Relaxed structures from a DFT study of Se on N's site at the I1 stacking fault on (0001) in InN (P63mc)

They can include metastable forms and reference structures, such as a clean host or a free molecule. Learned potentials proposed many of the starting structures, and made any amorphous part.

A guest at one site (In108N107Se, charge +1), relaxed in r2SCAN:
216
Lattice="10.6427 -6.1446 0 0 12.2892 0 -1.7738 1.0241 25.7689" pbc="T T T"
N 5.321 -3.072 2.128
N 8.792 -3.077 2.149
N 3.59 -0.064 2.149
Se 1.773 3.072 2.101
N 5.398 3.068 2.149
N 8.869 3.072 2.128
N -0.035 6.213 2.149
N 3.582 6.214 2.149
N -0.043 12.225 2.149
N 7.114 -0.011 2.155
N 7.076 6.134 2.155
N 1.773 9.239 2.155
In 5.37 -1.068 2.857
In 1.774 -1.007 2.862
In 8.883 -1.032 2.862
In 7.158 2.028 2.857
In 5.307 5.112 2.862
In 8.819 5.077 2.857
In 7.032 8.172 2.857
In -0.014 8.258 2.857
In 3.561 8.258 2.857
In 10.333 -4.275 2.987
In 3.857 1.87 2.987
In 1.774 5.478 2.987
N 1.774 -1.02 5.03
N 5.326 -1.028 5.026
N 8.872 -1.026 5.029
N 7.101 2.047 5.026
N 5.318 5.119 5.03
N 8.864 5.117 5.026
N -0.001 8.199 5.026
N 3.549 8.199 5.026
N 7.089 8.191 5.026
N -0.036 2.028 5.094
N 3.583 2.028 5.094
N 1.774 5.162 5.094
In 5.321 -3.072 5.741
In 7.094 0 5.73
In 1.773 3.072 5.692
In 8.869 3.072 5.741
In 7.096 6.145 5.731
In 1.774 9.216 5.731
In 8.838 -3.058 5.768
In 3.551 -0.034 5.769
In 5.352 3.086 5.769
In -0.028 6.164 5.768
In 3.575 6.164 5.768
In -0.003 12.256 5.768
N 5.321 -3.072 7.901
N 8.861 -3.068 7.919
N 3.548 -0.009 7.919
N 7.095 0 7.894
N 1.773 3.072 7.862
N 5.329 3.076 7.919
N 8.869 3.072 7.901
N -0.008 6.149 7.919
N 3.554 6.149 7.919
N 7.096 6.145 7.894
N 1.774 9.216 7.894
N -0.001 12.281 7.919
In 5.328 -1.026 8.605
In 8.862 -1.02 8.611
In 7.1 2.043 8.605
In 0.004 2.051 8.586
In 3.543 2.051 8.585
In 1.774 5.115 8.586
In 5.328 5.125 8.611
In 8.862 5.118 8.605
In 0.001 8.199 8.605
In 3.546 8.199 8.605
In 7.09 8.188 8.605
In 1.773 11.257 8.611
N 0.002 2.049 10.75
N 3.545 2.05 10.749
N 1.774 5.118 10.75
N 5.324 -1.024 10.764
N 8.868 -1.023 10.769
N 7.096 2.046 10.764
N 5.323 5.122 10.768
N 8.867 5.119 10.764
N 0.001 8.194 10.764
N 3.547 8.195 10.764
N 7.094 8.191 10.764
N 1.773 11.263 10.768
In 5.322 -3.072 11.459
In 8.871 -3.074 11.454
In -0.001 0.003 11.453
In 3.548 0.003 11.451
In 7.096 0 11.465
In 1.773 3.073 11.453
In 5.319 3.071 11.451
In 8.869 3.071 11.459
In 0.003 6.143 11.454
In 3.544 6.144 11.453
In 7.096 6.145 11.463
In 1.774 9.216 11.463
N 5.322 -3.071 13.627
N 8.871 -3.073 13.624
N -0.001 0.003 13.624
N 3.546 0.002 13.621
N 7.097 -0.001 13.633
N 1.772 3.073 13.623
N 5.319 3.072 13.621
N 8.868 3.07 13.627
N 0.001 6.143 13.624
N 3.545 6.143 13.624
N 7.096 6.145 13.63
N 1.774 9.216 13.63
In 8.869 -5.119 14.322
In 7.097 -2.051 14.322
In 3.548 -2.046 14.316
In 1.774 1.026 14.319
In 5.32 1.025 14.315
In 8.872 1.023 14.322
In 0 4.096 14.322
In 3.546 4.095 14.319
In 7.093 4.095 14.316
In 1.772 7.167 14.322
In 5.319 7.168 14.315
In -0.001 10.242 14.315
N 8.867 -5.119 16.489
N 7.096 -2.051 16.489
N 3.547 -2.048 16.48
N 1.775 1.026 16.486
N 5.32 1.024 16.479
N 8.872 1.024 16.489
N 0 4.096 16.491
N 3.546 4.094 16.486
N 7.094 4.095 16.48
N 1.771 7.168 16.489
N 5.321 7.169 16.479
N -0.001 10.241 16.479
In 8.87 -3.072 17.179
In 3.55 -0.001 17.166
In 7.092 0.001 17.161
In 1.773 3.072 17.177
In 5.323 3.07 17.166
In 8.869 3.076 17.166
In 0 6.143 17.179
In 3.549 6.145 17.162
In 7.091 6.143 17.165
In 1.773 9.221 17.165
In 5.318 9.214 17.165
In 0 12.287 17.162
N 3.554 -0.004 19.333
N 7.089 0.003 19.327
N 5.327 3.068 19.333
N 8.869 3.08 19.333
N 3.553 6.148 19.327
N 7.088 6.141 19.333
N 1.773 9.224 19.333
N 5.314 9.213 19.333
N 0 12.282 19.327
N 8.869 -3.072 19.354
N 1.774 3.072 19.353
N 0 6.144 19.354
In 3.547 -2.048 20.024
In 7.081 -2.042 20.003
In 1.774 1.009 20.004
In 5.32 1.024 20.024
In 8.856 1.032 20.003
In 0 4.096 20.037
In 3.561 4.103 20.004
In 7.095 4.096 20.024
In 1.786 7.177 20.003
In 5.322 7.169 20.024
In 8.867 7.153 20.003
In 0 10.24 20.024
N 3.547 -2.048 22.196
N 7.067 -2.036 22.171
N 1.777 0.994 22.172
N 5.322 1.023 22.197
N 8.844 1.042 22.171
N 0 4.096 22.24
N 3.574 4.108 22.172
N 7.095 4.096 22.196
N 8.865 7.139 22.171
N 1.797 7.186 22.171
N 5.32 7.168 22.197
N 0 10.242 22.197
In 8.817 -3.102 22.795
In 1.825 3.043 22.796
In 0 6.204 22.795
In 0 -0.001 22.883
In 3.554 -0.005 22.881
In 7.094 0 22.883
In 5.329 3.069 22.881
In 8.868 3.081 22.881
In 3.548 6.145 22.883
In 7.088 6.14 22.881
In 1.774 9.225 22.881
In 5.313 9.213 22.881
N 8.819 -3.101 24.97
N 1.823 3.044 24.971
N 0 6.202 24.971
N 0 0.013 25.063
N 3.555 0.001 25.055
N 7.106 -0.006 25.063
N 5.324 3.066 25.055
N 8.873 3.078 25.054
N 3.536 6.138 25.063
N 7.088 6.146 25.055
N 1.769 9.223 25.055
N 5.318 9.21 25.054
In -0.001 4.096 25.276
In 7.091 -2.056 25.74
In 3.547 -2.048 25.729
In 1.782 1.025 25.74
In 5.329 1.02 25.748
In 3.551 4.089 25.74
In 7.095 4.096 25.729
In -1.77 7.176 25.74
In 1.769 7.176 25.74
In 5.313 7.164 25.748
In 8.86 7.169 25.74
In 0 10.25 25.748

A guest at one site (In108N107Se, charge +1), relaxed in r2SCAN:
216
Lattice="10.6427 -6.1446 0 0 12.2892 0 -1.7738 1.0241 25.7689" pbc="T T T"
In 0.014 0.008 0
In 7.08 0.009 0
In 3.547 6.128 0
In 3.547 -0.357 0.125
In 1.464 3.251 0.124
In 5.63 3.251 0.125
N 8.863 -3.07 2.164
N 0.003 0.002 2.168
N 3.547 -0.041 2.232
N 7.091 0.002 2.168
N 1.738 3.093 2.232
N 5.357 3.093 2.233
N 8.874 3.074 2.164
N -0.005 6.149 2.164
N 3.547 6.141 2.168
N 7.099 6.149 2.164
N 1.772 9.211 2.164
N 5.322 9.211 2.164
In 3.547 2.048 2.83
In 7.095 -4.096 2.879
In 5.349 -1.043 2.907
In 8.869 -1.024 2.869
In -0.031 2.035 2.906
In 7.126 2.034 2.907
In 8.868 5.12 2.869
In 1.77 5.154 2.906
In 5.324 5.154 2.907
In 0 8.193 2.879
In 3.547 8.194 2.869
In 1.746 11.246 2.907
N 7.095 -4.096 5.039
N 8.87 -1.024 5.032
N 3.547 2.049 5
N 8.868 5.12 5.032
N 0 8.193 5.039
N 3.547 8.194 5.032
N 5.328 -1.028 5.058
N -0.007 2.045 5.057
N 7.102 2.044 5.058
N 1.773 5.129 5.057
N 5.321 5.129 5.057
N 1.766 11.261 5.058
In 8.864 -3.068 5.743
In 3.547 0.006 5.723
In 7.102 -0.004 5.749
In 1.778 3.07 5.724
In 5.316 3.07 5.723
In 8.874 3.077 5.743
In -0.006 6.147 5.743
In 7.101 6.147 5.743
In 3.547 6.152 5.749
In 1.775 9.21 5.743
In 5.32 9.21 5.743
In -0.007 12.286 5.749
N 8.868 -3.071 7.902
N -0.002 0 7.906
N 3.547 0.004 7.887
N 7.096 -0.001 7.907
N 1.775 3.071 7.889
N 5.318 3.071 7.887
N 8.87 3.074 7.902
N -0.002 6.144 7.902
N 3.546 6.146 7.906
N 7.097 6.145 7.903
N 1.774 9.215 7.903
N 5.32 9.215 7.902
In 7.096 -4.096 8.595
In 1.776 -1.023 8.587
In 5.317 -1.023 8.587
In 8.869 -1.024 8.598
In 3.547 2.049 8.59
In 0.002 2.051 8.59
In 7.092 2.051 8.587
In 1.773 5.117 8.59
In 5.321 5.118 8.587
In 8.869 5.121 8.598
In 0 8.192 8.595
In 3.547 8.192 8.598
N 7.097 -4.095 10.757
N 1.775 -1.023 10.75
N 5.318 -1.023 10.75
N 8.869 -1.024 10.758
N 0.001 2.05 10.755
N 3.547 2.049 10.754
N 7.092 2.051 10.75
N 1.773 5.119 10.755
N 5.321 5.119 10.75
N 8.871 5.121 10.759
N -0.001 8.191 10.757
N 3.548 8.191 10.759
In 5.321 -3.071 11.443
In 8.871 -3.072 11.449
In 0.003 0.001 11.446
In 3.546 0.001 11.446
In 7.093 0.001 11.438
In 5.32 3.073 11.446
In 8.867 3.071 11.443
In 0 6.143 11.449
In 3.548 6.142 11.446
In 7.094 6.144 11.441
In 1.773 9.218 11.441
In 1.774 3.072 11.45
N 5.321 -3.072 13.614
N 8.87 -3.07 13.622
N 0.003 0 13.62
N 3.544 0 13.62
N 7.095 0 13.609
N 1.774 3.072 13.625
N 5.32 3.075 13.62
N 8.868 3.072 13.614
N -0.001 6.142 13.622
N 3.549 6.142 13.62
N 7.094 6.144 13.611
N 1.773 9.218 13.611
In 7.092 -2.045 14.304
In 1.773 1.025 14.317
In 5.323 1.023 14.3
In 8.865 1.025 14.304
In 0.001 4.095 14.317
In 3.546 4.096 14.317
In 7.097 4.098 14.304
In 1.774 7.172 14.3
In 5.324 7.171 14.304
In 8.866 7.167 14.3
In -0.001 10.237 14.304
In 3.547 10.238 14.304
N 7.088 -2.044 16.471
N 1.773 1.024 16.492
N 5.327 1.02 16.465
N 8.861 1.027 16.471
N -0.001 4.096 16.493
N 3.547 4.096 16.492
N 7.101 4.1 16.472
N 1.773 7.176 16.466
N 5.327 7.172 16.471
N 8.862 7.165 16.466
N -0.001 10.233 16.471
N 3.547 10.233 16.472
In 8.855 -3.079 17.141
In 3.56 -0.009 17.142
In 5.334 3.065 17.142
In -0.001 6.16 17.141
In 3.548 6.16 17.142
In -0.013 12.28 17.142
In 5.321 -3.072 17.162
In 7.095 -0.001 17.163
In 1.773 3.072 17.175
In 8.868 3.072 17.162
In 7.094 6.144 17.163
In 1.773 9.218 17.163
N 5.321 -3.072 19.334
N 8.841 -3.085 19.309
N 3.571 -0.018 19.31
N 7.094 0 19.335
N 5.348 3.06 19.31
N 8.869 3.072 19.334
N 7.096 6.145 19.335
N -0.004 6.174 19.31
N 3.55 6.174 19.31
N 1.773 9.216 19.335
N -0.024 12.271 19.31
N 1.773 3.072 19.378
In 1.773 0.965 19.934
In -0.052 4.126 19.934
In 3.598 4.126 19.934
In 8.868 -5.121 20.021
In 7.087 -2.045 20.02
In 5.321 1.024 20.022
In 8.861 1.029 20.02
In 7.102 4.1 20.02
In 1.773 7.169 20.021
In 5.328 7.173 20.02
In -0.001 10.232 20.02
In 3.548 10.232 20.02
N 1.773 0.966 22.109
N -0.05 4.125 22.109
N 3.597 4.125 22.109
N 8.879 -5.114 22.201
N 7.092 -2.041 22.193
N 5.31 1.03 22.201
N 8.861 1.023 22.193
N 7.097 4.103 22.193
N 1.773 7.156 22.201
N 5.328 7.167 22.193
N 0.004 10.235 22.193
N 3.543 10.235 22.193
In 1.773 3.072 22.414
In 5.321 -3.072 22.867
In 8.865 -3.065 22.878
In 3.543 -0.007 22.878
In 7.087 0.004 22.886
In 5.325 3.08 22.878
In 8.869 3.072 22.867
In -0.009 6.144 22.878
In 3.556 6.144 22.878
In 7.102 6.149 22.886
In 1.773 9.208 22.886
In 0.004 12.282 22.878
N 5.321 -3.072 25.035
Se 1.774 3.072 25.008
N 8.869 3.072 25.035
N 8.792 -3.068 25.056
N 3.582 -0.069 25.056
N 7.076 0.011 25.062
N 5.398 3.077 25.056
N -0.043 6.209 25.056
N 3.59 6.209 25.056
N 7.114 6.156 25.062
N 1.774 9.195 25.062
N -0.035 12.22 25.056
In 7.032 -2.027 25.764
In 8.819 1.068 25.764
In 7.157 4.117 25.764
In 5.37 7.213 25.764
In -0.014 10.176 25.764
In 3.561 10.176 25.764
